Relaxed surfaces of Ti29S30 (Cm)

Miller indices refer to the conventional cell with roughly a = 8.5 Å, b = 3.2 Å, c = 62.5 Å, beta = 90.8°. A slab's termination, or an adsorbate's site, needn't be the most stable one. Unless it was free, the lattice is the bulk crystal's, which may come from another functional.

A (001) slab (30 S and 29 Ti atoms), relaxed in PBEsol with the first 49 atoms held:
59
Lattice="3.2187 0 0 -1.6093 4.2401 0 0 0 75.4431" pbc="T T F"
Ti 1.609 1.214 11.799
S 0 1.803 13.553
Ti 1.609 3.614 13.901
S 0 4.2 15.652
Ti 0 1.772 16
S 1.609 2.36 17.75
Ti 0 4.173 18.099
S 0 0.52 19.848
Ti 1.609 2.333 20.197
S 0 2.92 21.946
Ti 0 0.494 22.296
S 1.609 1.081 24.045
Ti 0 2.895 24.394
S 1.609 3.481 26.143
Ti 1.609 1.055 26.492
S 0 1.642 28.241
Ti 1.609 3.455 28.59
S 0 4.042 30.339
Ti 0 1.616 30.689
S 1.609 2.202 32.437
Ti 0 4.016 32.787
S 0 0.362 34.536
Ti 1.609 2.176 34.885
S 0 2.762 36.634
Ti 0 0.336 36.983
S 1.609 0.922 38.732
Ti 0 2.736 39.082
S 1.609 3.323 40.831
Ti 1.609 0.896 41.18
S 0 1.483 42.929
Ti 1.609 3.297 43.278
S 0 3.883 45.027
Ti 0 1.457 45.377
S 1.609 2.043 47.126
Ti 0 3.857 47.475
S 0 0.203 49.224
Ti 1.609 2.017 49.573
S 0 2.604 51.322
Ti 0 0.177 51.672
S 1.609 0.764 53.421
Ti 0 2.578 53.77
S 1.609 3.164 55.519
Ti 1.609 0.738 55.869
S 0 1.323 57.618
Ti 1.609 3.138 57.967
S 0 3.722 59.716
Ti 0 1.297 60.067
S 1.609 1.875 61.816
Ti 0 3.692 62.165
S 0 3.107 7.194
Ti 0 0.589 7.703
S 1.609 1.23 9.364
Ti 0 3.066 9.664
S 1.609 3.641 11.449
S 0 0.018 63.931
Ti 1.609 1.85 64.254
S 0 2.323 65.975
Ti 1.609 4.229 66.573
S 1.609 0.405 68.129

A (313) slab (150 S and 145 Ti atoms), relaxed in PBEsol with the first 118 atoms held:
295
Lattice="6.4256 0 0 0.347 62.8342 0 0 0 25.9695" pbc="T T F"
S 0.591 28.785 10.909
Ti 6.155 37.582 10.897
S 3.014 26.664 10.997
Ti 2.153 35.461 10.985
S 5.437 24.543 11.084
Ti 4.576 33.34 11.072
S 1.435 22.422 11.171
Ti 2.997 29.099 11.247
Ti 0.574 31.219 11.159
S 6.281 18.181 11.346
S 3.858 20.301 11.258
Ti 5.42 26.978 11.334
S 2.279 16.06 11.433
Ti 1.418 24.857 11.421
S 1.573 1.76 11.493
S 4.702 13.939 11.52
Ti 3.841 22.736 11.509
S 0.7 11.818 11.608
Ti 6.264 20.615 11.596
S 4.337 62.465 11.572
S 3.125 9.697 11.698
Ti 2.262 18.495 11.683
S 0.36 60.367 11.691
S 5.553 7.575 11.79
Ti 4.685 16.374 11.77
S 2.793 58.245 11.79
S 1.561 5.456 11.889
Ti 3.105 12.132 11.944
Ti 0.682 14.253 11.857
S 5.221 56.122 11.882
Ti 6.424 0.023 11.95
S 4.019 3.42 12.025
Ti 5.53 10.01 12.033
S 1.22 54.001 11.971
Ti 2.773 60.687 12.038
Ti 1.528 7.886 12.12
S 6.067 49.759 12.147
S 3.644 51.88 12.059
Ti 5.202 58.559 12.13
Ti 3.96 5.761 12.218
S 2.065 47.638 12.234
Ti 1.203 56.438 12.221
Ti 6.379 3.522 12.287
S 4.488 45.517 12.321
Ti 3.627 54.315 12.309
S 0.486 43.396 12.408
Ti 6.05 52.194 12.397
S 2.909 41.276 12.496
Ti 2.048 50.073 12.484
S 5.333 39.155 12.583
Ti 4.471 47.952 12.572
S 1.33 37.034 12.671
Ti 2.892 43.71 12.746
Ti 0.469 45.831 12.659
S 6.177 32.792 12.845
S 3.754 34.913 12.758
Ti 5.315 41.59 12.833
S 2.175 30.671 12.933
Ti 1.313 39.469 12.921
S 4.598 28.551 13.02
Ti 3.736 37.348 13.008
S 0.596 26.43 13.108
Ti 6.16 35.227 13.096
S 3.019 24.309 13.195
Ti 2.158 33.106 13.183
S 5.442 22.188 13.282
Ti 4.581 30.985 13.27
S 1.44 20.068 13.369
Ti 3.002 26.744 13.445
Ti 0.579 28.865 13.358
S 6.286 15.826 13.544
S 3.863 17.947 13.457
Ti 5.425 24.623 13.532
S 5.58 1.526 13.604
S 2.284 13.705 13.631
Ti 1.423 22.502 13.62
S 4.707 11.584 13.719
Ti 3.846 20.382 13.707
S 1.918 62.231 13.683
S 0.707 9.463 13.809
Ti 6.269 18.261 13.794
S 4.367 60.133 13.802
S 3.135 7.341 13.901
Ti 2.266 16.14 13.881
S 0.375 58.011 13.901
S 5.568 5.222 14
Ti 4.689 14.019 13.968
S 2.803 55.888 13.993
S 1.6 3.186 14.136
Ti 3.112 9.776 14.144
Ti 0.687 11.898 14.055
S 5.227 53.767 14.082
Ti 0.355 60.453 14.149
Ti 4.352 62.624 14.061
Ti 5.535 7.652 14.231
S 1.226 51.646 14.17
Ti 2.783 58.325 14.241
Ti 1.542 5.527 14.329
S 6.072 47.404 14.345
S 3.649 49.525 14.258
Ti 5.21 56.204 14.332
Ti 3.96 3.288 14.398
S 2.07 45.283 14.432
Ti 1.208 54.081 14.42
S 4.493 43.163 14.519
Ti 3.632 51.96 14.508
S 0.491 41.042 14.607
Ti 6.055 49.839 14.595
S 2.914 38.921 14.694
Ti 2.053 47.718 14.683
S 5.337 36.8 14.782
Ti 4.476 45.597 14.77
S 1.335 34.679 14.869
Ti 2.897 41.356 14.944
Ti 0.474 43.477 14.857
S 6.182 30.437 15.044
S 3.759 32.558 14.956
Ti 5.32 39.235 15.032
S 2.575 62.642 7.211
S 5.14 60.731 7.43
S 1.17 58.683 7.52
S 3.62 56.57 7.61
S 6.06 54.46 7.693
S 2.067 52.343 7.782
S 4.495 50.228 7.868
Ti 4.446 0.196 7.951
S 2.919 45.99 8.043
S 0.495 48.109 7.956
Ti 3.501 58.934 8.042
Ti 1.039 61.066 7.97
S 5.341 43.87 8.131
Ti 5.963 56.831 8.115
S 1.338 41.747 8.219
Ti 1.979 54.714 8.201
S 3.759 39.625 8.31
Ti 4.413 52.601 8.283
S 6.181 37.503 8.417
Ti 0.415 50.483 8.37
S 2.178 35.384 8.505
Ti 5.265 46.245 8.543
Ti 2.841 48.365 8.456
S 4.601 33.265 8.593
Ti 1.262 44.124 8.631
S 0.599 31.149 8.677
Ti 3.685 42.003 8.719
S 5.447 26.91 8.848
S 3.023 29.03 8.761
Ti 6.106 39.88 8.812
S 3.561 2.191 8.862
S 1.446 24.788 8.935
Ti 2.102 37.76 8.904
S 3.869 22.667 9.022
Ti 4.524 35.639 8.997
S 6.293 20.546 9.11
Ti 0.522 33.522 9.085
S 2.29 18.426 9.197
Ti 2.946 31.402 9.171
S 4.714 16.305 9.284
Ti 1.368 27.162 9.334
Ti 5.368 29.285 9.252
S 0.712 14.185 9.371
Ti 3.792 25.042 9.421
S 5.564 9.945 9.547
S 3.137 12.066 9.458
Ti 6.216 22.921 9.508
S 6.631 62.769 9.47
S 1.574 7.835 9.63
Ti 2.214 20.801 9.595
S 2.703 60.57 9.613
Ti 2.333 0.241 9.724
S 0.106 3.734 9.732
S 4.022 5.719 9.743
Ti 4.637 18.68 9.682
S 5.171 58.45 9.698
Ti 0.635 16.56 9.769
S 1.19 56.33 9.785
Ti 5.483 12.32 9.945
Ti 3.059 14.44 9.857
S 3.624 54.212 9.874
Ti 5.129 60.896 9.912
Ti 1.485 10.207 10.032
S 2.053 49.977 10.048
S 6.052 52.095 9.96
Ti 1.163 58.772 10.001
Ti 3.919 8.086 10.115
S 4.477 47.857 10.135
Ti 3.608 56.656 10.083
Ti 6.374 6 10.19
S 0.476 45.737 10.222
Ti 6.041 54.541 10.167
Ti 2.417 3.665 10.271
S 2.899 43.617 10.309
Ti 4.47 50.305 10.339
Ti 2.044 52.423 10.253
S 5.321 41.496 10.398
Ti 0.47 48.186 10.426
S 1.316 39.374 10.49
Ti 2.894 46.066 10.513
S 3.737 37.253 10.581
Ti 5.317 43.946 10.6
S 6.16 35.132 10.672
Ti 1.314 41.824 10.688
S 4.581 30.89 10.845
S 2.157 33.011 10.759
Ti 3.736 39.704 10.778
S 2.178 28.318 15.105
S 4.602 26.197 15.191
Ti 1.32 37.123 15.176
S 0.6 24.077 15.277
Ti 3.743 35.002 15.268
S 3.024 21.957 15.364
Ti 2.165 30.761 15.44
Ti 6.167 32.882 15.355
S 1.445 17.716 15.538
S 5.447 19.836 15.451
Ti 4.587 28.64 15.524
S 3.869 15.596 15.625
Ti 0.587 26.521 15.607
S 6.295 13.476 15.713
Ti 3.01 24.4 15.693
S 2.298 11.355 15.801
Ti 5.434 22.28 15.78
S 5.884 61.983 15.841
S 3.16 1.279 15.874
S 4.729 9.232 15.884
Ti 1.431 20.16 15.867
S 0.753 7.119 15.969
Ti 6.279 15.92 16.042
Ti 3.855 18.04 15.954
S 3.205 4.954 16.081
Ti 2.279 13.799 16.129
S 1.92 59.932 16.052
Ti 4.342 60.223 16.109
Ti 1.871 62.436 16.11
S 5.666 2.953 16.201
Ti 4.708 11.678 16.218
S 4.385 57.785 16.152
Ti 0.383 58.076 16.209
Ti 0.716 9.55 16.312
S 2.8 53.534 16.343
S 0.379 55.652 16.259
Ti 2.788 55.968 16.296
Ti 3.158 7.415 16.397
S 5.222 51.409 16.432
Ti 5.211 53.838 16.384
Ti 1.59 3.069 16.493
Ti 5.612 5.314 16.479
S 1.22 49.289 16.517
Ti 1.207 51.719 16.473
S 3.642 47.168 16.605
Ti 6.052 47.476 16.648
Ti 3.629 49.596 16.56
S 6.066 45.048 16.691
Ti 2.049 45.357 16.735
S 2.065 42.93 16.778
Ti 4.473 43.237 16.823
S 4.489 40.811 16.862
Ti 0.471 41.124 16.911
S 0.482 38.701 16.97
Ti 2.895 39.007 17.001
S 2.912 36.577 17.077
Ti 5.323 36.886 17.091
S 5.336 34.455 17.165
Ti 1.321 34.764 17.18
S 3.758 30.212 17.335
S 1.335 32.334 17.251
Ti 3.746 32.641 17.268
S 6.184 28.092 17.417
Ti 2.169 28.401 17.422
Ti 6.169 30.521 17.354
S 2.182 25.973 17.5
Ti 4.592 26.282 17.507
S 4.605 23.854 17.586
Ti 0.591 24.163 17.594
S 0.604 21.735 17.673
Ti 3.014 22.044 17.681
S 5.453 17.497 17.846
S 3.028 19.616 17.76
Ti 5.438 19.924 17.768
S 1.454 15.378 17.933
Ti 3.863 15.686 17.942
Ti 1.437 17.805 17.855
S 0.942 1.132 18.026
S 3.885 13.259 18.015
Ti 6.293 13.567 18.029
S 6.325 11.142 18.107
Ti 2.307 11.441 18.117
S 2.352 9.017 18.201
Ti 4.761 9.319 18.196
S 0.911 4.762 18.341
S 4.796 6.893 18.286
Ti 0.775 7.209 18.272
Ti 3.355 4.993 18.417
Ti 5.886 2.904 18.454
S 4.105 3.361 19.819

A (20-3) slab (90 S and 87 Ti atoms), relaxed in PBEsol with the first 71 atoms held:
177
Lattice="3.2187 0 0 1.6093 63.5922 0 0 0 27.6502" pbc="T T F"
Ti 1.609 4.257 11.514
S 1.609 34.532 11.491
Ti 1.609 40.587 11.485
S 3.219 61.82 11.476
S 3.219 2.432 11.742
S 3.219 38.759 11.732
Ti 3.219 44.814 11.726
Ti 3.219 8.484 11.761
S 1.609 6.657 12.005
Ti 1.609 12.711 12.002
S 1.609 42.986 11.972
Ti 1.609 49.041 11.966
S 3.219 10.883 12.248
Ti 3.219 16.939 12.243
S 3.219 47.212 12.212
Ti 3.219 53.269 12.208
S 1.609 15.11 12.489
Ti 1.609 21.166 12.484
S 1.609 51.439 12.454
Ti 1.609 57.499 12.464
S 3.219 19.338 12.73
Ti 3.219 25.393 12.725
S 3.219 55.665 12.705
S 1.609 23.565 12.971
Ti 1.609 29.62 12.966
S 1.609 59.789 12.994
S 3.219 27.792 13.212
Ti 3.219 33.847 13.206
Ti 1.609 38.074 13.447
Ti 1.609 1.739 13.467
S 1.609 32.019 13.453
Ti 3.219 5.97 13.721
S 3.219 36.246 13.693
Ti 3.219 42.301 13.688
S 1.609 63.544 13.67
S 1.609 40.473 13.934
Ti 1.609 46.528 13.928
S 1.609 4.143 13.959
Ti 1.609 10.198 13.964
S 3.219 8.37 14.209
Ti 3.219 14.425 14.205
S 3.219 44.699 14.174
Ti 3.219 50.755 14.168
Ti 1.609 18.653 14.445
S 1.609 48.926 14.415
Ti 1.609 54.986 14.411
S 1.609 12.597 14.451
S 3.219 16.824 14.691
Ti 3.219 22.88 14.686
S 3.219 53.153 14.659
Ti 3.219 59.332 14.682
S 1.609 21.051 14.932
Ti 1.609 27.107 14.927
S 1.609 57.374 14.922
S 3.219 25.278 15.173
Ti 3.219 31.334 15.168
S 1.609 29.505 15.414
Ti 1.609 35.561 15.409
Ti 3.219 62.77 15.412
Ti 3.219 39.787 15.649
S 1.609 61.021 15.64
Ti 3.219 3.457 15.678
S 3.219 33.732 15.655
S 1.609 1.633 15.906
Ti 1.609 7.685 15.925
S 1.609 37.959 15.896
Ti 1.609 44.014 15.89
S 3.219 42.186 16.136
Ti 3.219 48.242 16.13
S 3.219 5.857 16.169
Ti 3.219 11.912 16.166
S 1.609 3.375 7.521
Ti 3.219 5.116 7.571
S 3.219 7.516 7.687
Ti 1.609 9.318 7.767
S 1.609 11.721 7.922
Ti 3.219 13.534 8.006
S 1.609 48.111 7.976
Ti 3.219 49.866 8.016
S 3.219 52.264 8.13
S 3.219 15.939 8.161
Ti 1.609 17.754 8.246
Ti 1.609 54.061 8.211
S 1.609 20.16 8.401
S 1.609 56.458 8.397
Ti 3.219 21.976 8.486
Ti 3.219 58.297 8.487
S 3.219 24.383 8.641
S 3.219 60.563 8.646
Ti 1.609 26.2 8.726
S 1.609 28.607 8.881
Ti 3.219 30.423 8.965
S 3.219 32.83 9.111
Ti 1.609 34.649 9.182
Ti 3.219 2.585 9.295
S 1.609 37.056 9.346
Ti 3.219 38.872 9.425
S 1.609 0.759 9.467
Ti 1.609 6.806 9.522
S 3.219 41.268 9.634
Ti 1.609 43.075 9.658
Ti 3.219 47.359 9.742
Ti 3.219 11.022 9.756
S 3.219 4.975 9.869
S 1.609 45.451 9.933
Ti 1.609 15.244 9.995
Ti 1.609 51.574 9.967
S 1.609 9.188 10.082
Ti 3.219 19.468 10.235
Ti 3.219 55.797 10.207
S 3.219 13.405 10.321
S 3.219 49.739 10.314
Ti 1.609 23.694 10.476
S 1.609 53.956 10.529
Ti 1.609 60.176 10.462
S 1.609 17.629 10.56
Ti 3.219 27.919 10.717
S 3.219 21.854 10.801
S 3.219 58.18 10.793
S 1.609 26.079 11.041
Ti 1.609 32.143 10.951
Ti 0 0.009 11.203
Ti 3.219 36.369 11.187
S 3.219 30.305 11.281
S 1.609 10.066 16.384
Ti 1.609 16.143 16.437
S 1.609 46.393 16.368
Ti 1.609 52.465 16.393
S 3.219 14.294 16.631
S 3.219 50.621 16.589
Ti 3.219 20.371 16.68
Ti 3.219 56.699 16.692
S 1.609 54.846 16.839
S 1.609 18.524 16.878
Ti 1.609 24.597 16.921
S 3.219 22.751 17.119
Ti 3.219 28.821 17.161
S 3.219 59.071 17.213
S 1.609 26.976 17.359
Ti 1.609 33.04 17.399
Ti 3.219 0.928 17.504
S 3.219 31.198 17.599
Ti 3.219 37.256 17.633
Ti 1.609 5.113 17.77
S 1.609 35.415 17.837
Ti 1.609 41.494 17.885
Ti 3.219 9.334 18
Ti 3.219 45.751 18.037
S 3.219 62.81 18.021
S 3.219 39.627 18.075
Ti 1.609 60.87 18.088
S 3.219 3.363 18.16
Ti 1.609 13.557 18.246
Ti 1.609 49.897 18.204
S 1.609 7.591 18.409
S 1.609 43.942 18.365
Ti 3.219 54.071 18.441
Ti 3.219 17.786 18.497
S 3.219 11.808 18.645
S 3.219 48.164 18.624
Ti 1.609 22.015 18.738
S 1.609 16.036 18.905
S 1.609 52.336 18.869
Ti 1.609 58.253 18.889
Ti 3.219 26.24 18.978
S 3.219 20.266 19.149
Ti 1.609 30.46 19.217
S 3.219 56.446 19.159
S 1.609 24.492 19.39
Ti 3.219 34.67 19.452
S 3.219 28.714 19.631
Ti 1.609 38.857 19.68
S 3.219 59.956 19.827
S 1.609 32.928 19.87
Ti 3.219 42.95 19.876
S 3.219 37.123 20.106
S 1.609 41.265 20.355

A (312) slab (150 S and 145 Ti atoms), relaxed in PBEsol with the first 139 atoms held:
295
Lattice="6.4256 0 0 -2.0714 62.6358 0 0 0 27.799" pbc="T T F"
S 3.15 5.125 11.516
Ti 0.693 9.682 11.506
S 1.34 32.478 11.55
Ti -1.1 37.037 11.559
S -0.469 59.836 11.585
S 5.608 3.095 11.721
Ti 3.116 7.561 11.665
S 3.763 30.362 11.709
Ti 1.323 34.92 11.718
Ti 5.549 5.441 11.834
S 1.964 57.718 11.755
Ti -0.485 62.334 11.76
S -0.239 28.245 11.868
Ti 3.746 32.804 11.877
S 4.392 55.6 11.919
Ti 1.944 60.168 11.921
Ti 1.542 3.206 11.978
S 2.184 26.128 12.027
Ti -0.256 30.687 12.036
S 0.391 53.483 12.08
Ti 4.372 58.044 12.085
S 4.608 24.012 12.186
Ti 2.167 28.57 12.195
S 2.814 51.366 12.239
Ti 0.373 55.927 12.247
S 0.605 21.895 12.344
Ti 4.591 26.454 12.354
S -1.188 49.25 12.398
Ti 2.797 53.809 12.407
S 3.028 19.779 12.503
Ti 0.588 24.337 12.512
S 1.235 47.133 12.556
Ti -1.205 51.692 12.566
S 5.452 17.662 12.661
Ti 3.011 22.22 12.671
S 3.659 45.016 12.715
Ti 1.218 49.575 12.725
S 1.449 15.546 12.82
Ti 5.435 20.104 12.83
S -0.344 42.899 12.874
Ti 3.642 47.458 12.883
S 3.872 13.429 12.979
Ti 1.432 17.987 12.988
S 2.08 40.783 13.033
Ti -0.361 45.341 13.042
S -0.129 11.312 13.138
Ti 3.855 15.871 13.147
S 4.503 38.666 13.192
Ti 2.062 43.224 13.201
S 2.296 9.195 13.299
Ti -0.147 13.754 13.305
S 0.743 1.255 13.362
S 0.501 36.549 13.35
Ti 4.486 41.108 13.359
S 4.724 7.077 13.463
Ti 2.276 11.637 13.464
S 2.924 34.432 13.509
Ti 0.483 38.991 13.518
S 1.089 61.766 13.513
S 0.732 4.963 13.634
Ti 4.7 9.519 13.624
S 5.347 32.316 13.668
Ti 2.907 36.874 13.677
S 3.538 59.674 13.703
S 3.189 2.932 13.838
Ti 0.698 7.399 13.782
S 1.345 30.199 13.827
Ti -1.095 34.758 13.836
S -0.455 57.556 13.873
Ti 3.523 62.171 13.878
Ti 3.131 5.279 13.952
S 3.768 28.082 13.986
Ti 1.328 32.641 13.995
S 1.973 55.437 14.037
Ti -0.475 60.005 14.038
Ti 5.549 3.044 14.096
S -0.234 25.966 14.144
Ti 3.751 30.524 14.154
S 4.398 53.321 14.197
Ti 1.954 57.881 14.203
S 2.189 23.849 14.303
Ti -0.251 28.408 14.312
S 0.396 51.203 14.357
Ti 4.38 55.764 14.365
S 4.612 21.733 14.462
Ti 2.172 26.291 14.471
S 2.819 49.087 14.515
Ti 0.379 53.646 14.524
S 0.61 19.616 14.62
Ti 4.595 24.174 14.63
S -1.183 46.97 14.674
Ti 2.802 51.529 14.684
S 3.033 17.499 14.779
Ti 0.593 22.058 14.789
S 1.24 44.853 14.833
Ti -1.2 49.412 14.842
S 5.456 15.383 14.938
Ti 3.016 19.941 14.947
S 3.663 42.737 14.992
Ti 1.223 47.295 15.001
S 1.454 13.266 15.096
Ti 5.439 17.825 15.106
S -0.339 40.62 15.15
Ti 3.646 45.179 15.16
S 3.878 11.149 15.256
Ti 1.437 15.708 15.264
S 2.085 38.503 15.309
Ti -0.356 43.062 15.318
S -0.123 9.033 15.417
Ti 3.86 13.591 15.423
S 4.75 1.092 15.48
S 4.508 36.386 15.468
Ti 2.067 40.945 15.477
S 2.305 6.915 15.581
Ti -0.143 11.474 15.581
S 0.506 34.27 15.627
Ti 4.491 38.828 15.636
S -1.33 61.604 15.631
Ti 2.282 9.356 15.742
S 4.739 4.8 15.751
S 2.929 32.153 15.786
Ti 0.488 36.712 15.795
S 1.119 59.511 15.821
Ti 4.705 7.236 15.9
S 5.352 30.036 15.945
S 0.771 2.77 15.956
Ti 2.912 34.595 15.954
S 3.552 57.393 15.991
Ti 1.104 62.009 15.995
Ti 0.712 5.116 16.069
S 1.35 27.92 16.103
Ti 5.335 32.478 16.113
Ti 3.131 2.881 16.214
S -0.445 55.275 16.155
Ti 3.532 59.842 16.156
S 3.773 25.803 16.262
Ti 1.333 30.362 16.271
S 1.979 53.158 16.315
Ti -0.465 57.719 16.32
S 4.194 59.963 7.261
S 0.347 57.848 7.469
S 2.791 55.866 7.634
S -1.2 53.758 7.799
S 1.235 51.666 7.95
Ti 0.029 60.133 7.928
Ti 2.681 58.254 7.968
S 3.665 49.557 8.109
Ti -1.304 56.123 8.154
S -0.335 47.45 8.266
Ti 1.142 54.047 8.289
S 2.089 45.338 8.424
Ti 3.577 51.938 8.45
S 4.512 43.224 8.583
Ti -0.416 49.835 8.6
S 0.508 41.108 8.743
Ti 2.009 47.724 8.759
S 2.93 38.991 8.904
Ti 4.435 45.611 8.916
S -1.074 36.876 9.083
Ti 0.432 43.496 9.075
S 1.349 34.765 9.239
Ti 2.855 41.38 9.234
S -0.608 62.075 9.154
S 3.773 32.65 9.395
Ti -1.149 39.263 9.398
S 1.885 59.972 9.461
S -0.229 30.535 9.554
Ti 1.273 37.149 9.562
S 2.195 28.417 9.712
Ti 3.695 35.034 9.725
S 4.323 57.816 9.669
Ti 4.302 60.254 9.741
S 0.359 55.708 9.827
S 4.619 26.3 9.871
Ti -0.309 32.922 9.877
Ti 0.311 58.155 9.943
Ti 1.631 62.33 9.935
S 0.616 24.184 10.03
Ti 2.117 30.803 10.031
S 2.791 53.608 9.979
S -1.204 51.496 10.138
Ti 2.765 56.052 10.113
S 3.04 22.067 10.189
Ti 4.542 28.687 10.189
S 5.463 19.951 10.347
Ti 0.54 26.571 10.348
S 1.222 49.389 10.294
Ti -1.22 53.943 10.268
Ti 1.211 51.839 10.42
S 1.462 17.835 10.505
Ti 2.963 24.454 10.507
S 3.647 47.275 10.452
S -0.354 45.162 10.61
Ti 3.638 49.726 10.576
S 3.887 15.722 10.663
Ti 5.386 22.338 10.665
Ti -0.361 47.615 10.733
S 2.809 1.661 10.794
S -0.113 13.606 10.822
Ti 1.384 20.222 10.824
S 2.069 43.047 10.769
S 4.491 40.931 10.929
Ti 2.063 45.5 10.89
S 2.326 11.508 10.963
Ti 3.808 18.108 10.982
Ti 4.487 43.385 11.049
S 4.759 9.392 11.113
Ti -0.192 15.992 11.141
S 0.486 38.815 11.093
Ti 0.484 41.269 11.208
S 0.763 7.283 11.264
Ti 2.234 13.886 11.296
S 2.908 36.699 11.255
S -1.095 34.581 11.416
Ti 2.906 39.154 11.369
S 3.494 61.95 11.37
Ti 4.665 11.77 11.453
Ti 1.968 55.593 16.334
S -0.23 23.688 16.394
Ti 3.757 28.256 16.487
Ti 4.388 53.479 16.494
S 2.194 21.572 16.551
Ti -0.245 26.141 16.647
S 4.398 51.051 16.64
S 4.618 19.457 16.708
Ti 0.386 51.361 16.654
Ti 2.178 24.025 16.802
S 0.395 48.93 16.782
Ti 2.806 49.24 16.813
S 0.617 17.342 16.866
S 2.813 46.812 16.943
S 3.042 15.227 17.024
Ti 4.604 21.911 16.957
Ti -1.202 47.122 16.972
Ti 0.602 19.795 17.114
S -1.189 44.694 17.1
Ti 1.221 45.002 17.132
S 5.467 13.114 17.182
Ti 6.265 0.584 17.338
S 1.471 11.002 17.339
Ti 3.026 17.68 17.272
S 1.233 42.576 17.258
Ti 3.643 42.886 17.291
Ti 5.451 15.566 17.429
S 3.657 40.459 17.417
Ti -0.359 40.768 17.45
S 3.906 8.889 17.495
Ti 1.45 13.453 17.587
S -0.346 38.343 17.575
Ti 2.063 38.653 17.609
S 2.26 0.944 17.685
S -0.08 6.782 17.657
Ti 3.879 11.34 17.745
S 2.078 36.228 17.733
S 2.416 4.681 17.8
Ti 4.487 36.538 17.767
S 2.682 61.366 17.781
Ti -0.113 9.228 17.908
S 4.504 34.114 17.892
Ti 0.486 34.423 17.926
S 4.887 2.589 18.004
S 0.502 32 18.048
Ti 2.324 7.117 18.058
Ti 2.909 32.314 18.085
Ti 4.797 4.991 18.204
S 2.921 29.895 18.226
Ti 5.334 30.202 18.246
S 5.352 27.777 18.403
Ti 1.337 28.085 18.408
Ti 0.883 2.868 18.471
S 1.351 25.659 18.56
Ti 3.761 25.97 18.568
S 3.777 23.544 18.712
Ti -0.239 23.854 18.706
S -0.225 21.431 18.866
Ti 2.184 21.74 18.863
S 2.2 19.317 19.023
Ti 4.609 19.627 19.02
S 4.625 17.205 19.18
Ti 0.608 17.515 19.178
S 0.627 15.094 19.338
Ti 3.034 15.404 19.336
S 3.057 12.985 19.494
Ti 5.462 13.295 19.493
Ti 1.469 11.187 19.65
S 5.492 10.879 19.65
S 6.382 0.975 19.82
S 1.517 8.776 19.815
Ti 3.919 9.075 19.805
S 3.961 6.67 19.961
Ti -0.075 6.994 19.968
Ti 2.397 4.881 20.1
S -0.021 4.595 20.177
Ti 4.937 2.74 20.262
S 2.678 2.673 20.686
